Relaxed structures: P-3m1 TiSe2(0001) on Fm-3m Ni(110)

4 cells of TiSe2(0001) on 5 of Ni(110), with [11-20] along [001]; the film is strained by −0.2% and −2.2% in the plane and +1.4% along its normal. The learned potential PET-MAD placed the film on the substrate, for up to three pairs of terminations. DFT then relaxed up to 6 Å on each side of the interface, with the rest of the substrate held and the rest of the film rigid, and the same atoms of each slab alone.

The interface (50 Ni, 16 Se and 8 Ti atoms), relaxed in r2SCAN+rVV10:
74
Lattice="0 3.469 0 -12.2647 0 0 0 0 35.84" pbc="T T F"
Ni -11.038 1.734 6.875
Ni -8.585 1.734 6.875
Ni -6.132 1.734 6.875
Ni -3.679 1.734 6.875
Ni -1.226 1.734 6.875
Ni -9.812 0 8.102
Ni -7.359 0 8.102
Ni -4.906 0 8.102
Ni -2.453 0 8.102
Ni 0 0 8.102
Ni -11.038 1.734 9.328
Ni -8.585 1.734 9.328
Ni -6.132 1.734 9.328
Ni -3.679 1.734 9.328
Ni -1.226 1.734 9.328
Ni -9.812 0 10.555
Ni -7.359 0 10.555
Ni -4.906 0 10.555
Ni -2.453 0 10.555
Ni 0 0 10.555
Ni -11.038 1.734 11.781
Ni -8.585 1.734 11.781
Ni -6.132 1.734 11.781
Ni -3.679 1.734 11.781
Ni -1.226 1.734 11.781
Ni -9.81 0 13.004
Ni -7.358 0 13.002
Ni -4.907 0 12.991
Ni -2.454 0.001 12.995
Ni 0.001 0 13.001
Ni -11.037 1.736 14.217
Ni -8.586 1.734 14.223
Ni -6.135 1.736 14.22
Ni -3.68 1.736 14.214
Ni -1.225 1.735 14.212
Ni -2.453 0.009 15.441
Ni -4.905 3.461 15.444
Ni -7.357 0.01 15.463
Ni -9.806 3.466 15.463
Ni -0.004 3.467 15.456
Ni -11.04 1.745 16.665
Ni -8.583 1.732 16.679
Ni -6.13 1.739 16.673
Ni -3.673 1.742 16.664
Ni -1.225 1.729 16.658
Ni -4.898 3.44 17.824
Ni -9.832 0.011 17.869
Ni -7.374 0.027 17.885
Ni -2.429 0.042 17.852
Ni 0 3.438 17.858
Se -11.049 2.831 19.822
Se -7.965 1.094 19.884
Se -1.965 1.102 19.888
Se -4.939 2.825 20.014
Ti -10.023 1.078 21.422
Ti -0.847 2.861 21.411
Ti -6.994 2.84 21.519
Ti -3.936 1.087 21.59
Se -12.076 1.103 22.905
Se -5.977 1.099 23.047
Se -9.057 2.824 22.963
Se -2.821 2.828 23.018
Se -7.976 1.095 25.995
Se -1.844 1.095 25.995
Se -11.043 2.829 25.995
Se -4.91 2.829 25.995
Ti -10.014 1.083 27.532
Ti -3.882 1.083 27.532
Ti -6.948 2.818 27.532
Ti -0.816 2.818 27.532
Se -12.047 1.093 29.067
Se -5.914 1.093 29.067
Se -8.981 2.828 29.067
Se -2.848 2.828 29.067

The strained slab of P-3m1 TiSe2(0001) alone (16 Se and 8 Ti atoms), relaxed in r2SCAN+rVV10:
24
Lattice="0 3.469 0 -12.2647 0 0 0 0 22.4" pbc="T T F"
Se -8.002 1.092 6.532
Se -1.867 1.092 6.533
Se -11.067 2.827 6.533
Se -4.934 2.826 6.531
Ti -10.038 1.097 8.072
Ti -3.906 1.099 8.069
Ti -6.972 2.83 8.069
Ti -0.84 2.83 8.073
Se -12.072 1.092 9.606
Se -5.939 1.093 9.602
Se -9.005 2.826 9.605
Se -2.874 2.826 9.604
Se -7.971 1.092 12.672
Se -1.839 1.092 12.672
Se -11.037 2.826 12.672
Se -4.905 2.826 12.672
Ti -10.009 1.08 14.208
Ti -3.877 1.08 14.208
Ti -6.943 2.815 14.208
Ti -0.81 2.815 14.208
Se -12.041 1.09 15.743
Se -5.909 1.09 15.743
Se -8.975 2.825 15.743
Se -2.843 2.825 15.743
